Relaxed crystal structures

AgCuCdSnSe4 (I-4), relaxed in HSE06+D3:
{"group": "I-4", "cell": {"a": 5.795, "c": 12.019}, "sites": [["Ag", "2a", 0, 0, 0], ["Cu", "2c", 0, 0.5, 0.25], ["Cd", "2b", 0, 0, 0.5], ["Sn", "2d", 0, 0.5, 0.75], ["Se", "8g", 0.2402, 0.2572, 0.1338]]}

Cu2BeSnSe4 (I-4), relaxed in HSE06+D3:
{"group": "I-4", "cell": {"a": 5.535, "c": 10.822}, "sites": [["Cu", "2a", 0, 0, 0], ["Cu", "2c", 0, 0.5, 0.25], ["Be", "2b", 0, 0, 0.5], ["Sn", "2d", 0, 0.5, 0.75], ["Se", "8g", 0.2241, 0.2461, 0.3872]]}

AgCuHgSnSe4 (I-4), relaxed in HSE06+D3:
{"group": "I-4", "cell": {"a": 5.796, "c": 12.055}, "sites": [["Ag", "2a", 0, 0, 0], ["Cu", "2c", 0, 0.5, 0.25], ["Hg", "2b", 0, 0, 0.5], ["Sn", "2d", 0, 0.5, 0.75], ["Se", "8g", 0.2383, 0.2565, 0.1343]]}

AgAlSnSe4 (I-4), relaxed in HSE06+D3:
{"group": "I-4", "cell": {"a": 5.823, "c": 10.591}, "sites": [["Ag", "2a", 0, 0, 0], ["Al", "2c", 0, 0.5, 0.25], ["Sn", "2b", 0, 0, 0.5], ["Se", "8g", 0.2498, 0.2358, 0.3544]]}

Ag2HgSnTeSe3 (Cm), relaxed in HSE06+D3:
{"group": "Cm", "cell": {"a": 8.597, "b": 8.431, "c": 7.489, "beta": 124.18}, "sites": [["Ag", "4b", 0, 0.2291, 0], ["Hg", "2a", 0.4669, 0, 0.4838], ["Sn", "2a", 0.9655, 0, 0.4816], ["Te", "2a", 0.3486, 0, 0.7568], ["Se", "2a", 0.8444, 0, 0.7198], ["Se", "4b", 0.3623, 0.2588, 0.2364]]}

Ag2HgSnTeSe3 (P1), relaxed in HSE06+D3:
{"group": "P1", "cell": {"a": 6.096, "b": 6.183, "c": 7.394, "alpha": 115.2, "beta": 114.03, "gamma": 90.28}, "sites": [["Ag", "1a", 0.985, 0.985, 0.99], ["Ag", "1a", 0.296, 0.8043, 0.5264], ["Hg", "1a", 0.5146, 0.5365, 1.0148], ["Sn", "1a", 0.7892, 0.2744, 0.5172], ["Te", "1a", 0.3833, 0.3798, 0.2592], ["Se", "1a", 0.9028, 0.9058, 0.2764], ["Se", "1a", 0.143, 0.6448, 0.7499], ["Se", "1a", 0.6706, 0.1752, 0.7697]]}
